Relaxed structures from a DFT study of a free-standing (100) film of 6 cation layers cut from monoclinic (P21/c) ZrO2; with 1 × (O added as a peroxide) on each face per 28 Å² cell

They can include metastable forms, forms that only their symmetry keeps from distorting, and reference structures, such as a clean host or a free molecule. Many lattices were held, and may come from another functional. Learned potentials proposed many of the starting structures, and made any amorphous part.

A film (26 O and 12 Zr atoms), relaxed in r2SCAN+rVV10:
38
Lattice="5.2336 0 0 0 5.2913 0 0 0 29.1" pbc="T T F"
O 1.487 1.517 7.011
O 1.63 4.01 7.331
O 0.235 0.951 7.544
Zr 0.341 2.901 8.333
Zr 2.28 0.201 8.425
O 3.962 4.209 9.111
O 3.801 1.575 9.27
O 1.308 1.718 9.764
O 1.247 4.318 9.84
Zr 4.971 0.351 10.597
Zr 2.857 2.967 10.624
O 3.443 4.773 11.622
O 4.406 2.136 11.665
O 0.824 0.289 12.382
O 1.801 2.92 12.397
Zr 0.226 2.086 13.426
Zr 2.382 4.734 13.414
O 3.873 0.735 14.28
O 3.963 3.377 14.289
O 1.35 0.857 14.82
O 1.26 3.505 14.811
Zr 2.842 2.148 15.686
Zr 4.998 4.796 15.673
O 4.4 1.302 16.718
O 3.423 3.963 16.703
O 0.818 4.746 17.434
O 1.781 2.11 17.478
Zr 0.254 1.239 18.502
Zr 2.368 3.916 18.475
O 3.978 2.564 19.26
O 3.917 5.165 19.336
O 1.424 0.016 19.829
O 1.262 2.674 19.989
Zr 2.945 1.391 20.675
Zr 4.884 3.981 20.767
O 4.989 0.64 21.556
O 3.595 2.873 21.77
O 3.737 0.074 22.089

A film (26 O and 12 Zr atoms), relaxed in r2SCAN+rVV10:
38
Lattice="5.2336 0 0 0 5.2913 0 0 0 29.1" pbc="T T F"
O 1.103 4.201 7.017
O 0.966 1.402 7.333
O 2.358 3.636 7.545
Zr 2.254 0.294 8.336
Zr 0.316 2.883 8.429
O 3.867 1.597 9.113
O 4.029 4.255 9.271
O 1.349 1.705 9.842
O 1.289 4.397 9.768
Zr 4.973 0.351 10.627
Zr 2.86 3.03 10.598
O 4.386 2.157 11.621
O 3.427 4.809 11.671
O 0.794 0.302 12.403
O 1.768 2.966 12.376
Zr 0.214 2.118 13.413
Zr 2.369 4.756 13.428
O 3.86 0.762 14.286
O 3.948 3.396 14.282
O 1.332 0.888 14.817
O 1.243 3.522 14.814
Zr 2.831 2.166 15.687
Zr 4.986 4.819 15.671
O 4.386 1.32 16.722
O 3.411 3.983 16.697
O 0.809 4.766 17.43
O 1.77 2.128 17.478
Zr 0.243 1.256 18.501
Zr 2.357 3.934 18.472
O 3.967 2.581 19.257
O 3.906 5.181 19.332
O 1.413 0.03 19.827
O 1.251 2.689 19.988
Zr 2.934 1.405 20.671
Zr 4.872 3.994 20.763
O 4.976 0.653 21.553
O 3.584 2.886 21.767
O 3.723 0.087 22.083

A film (26 O and 12 Zr atoms), relaxed in r2SCAN+rVV10:
38
Lattice="5.2336 0 0 0 5.2913 0 0 0 29.5" pbc="T T F"
O 1.963 1.402 6.983
O 0.589 1.217 7.491
O 1.52 3.962 7.558
Zr 2.301 0.225 8.545
Zr 0.28 2.967 8.628
O 3.921 4.209 9.319
O 3.885 1.551 9.413
O 1.354 1.685 9.957
O 1.219 4.312 10.067
Zr 4.979 0.343 10.815
Zr 2.845 2.957 10.811
O 4.414 2.146 11.845
O 3.436 4.771 11.821
O 0.816 0.289 12.599
O 1.807 2.914 12.595
Zr 0.227 2.09 13.625
Zr 2.388 4.735 13.611
O 3.877 0.736 14.473
O 3.967 3.381 14.487
O 1.354 0.862 15.023
O 1.262 3.509 15.008
Zr 2.841 2.155 15.885
Zr 5.003 4.799 15.871
O 4.414 1.313 16.895
O 3.423 3.98 16.899
O 1.795 2.126 17.675
O 0.815 4.75 17.652
Zr 0.25 1.267 18.68
Zr 2.386 3.945 18.684
O 4.012 2.59 19.429
O 3.875 5.218 19.539
O 1.345 0.065 20.082
O 1.309 2.699 20.175
Zr 4.95 3.944 20.867
Zr 2.928 1.395 20.951
O 3.703 2.954 21.935
O 4.643 0.406 22.001
O 3.272 0.225 22.517
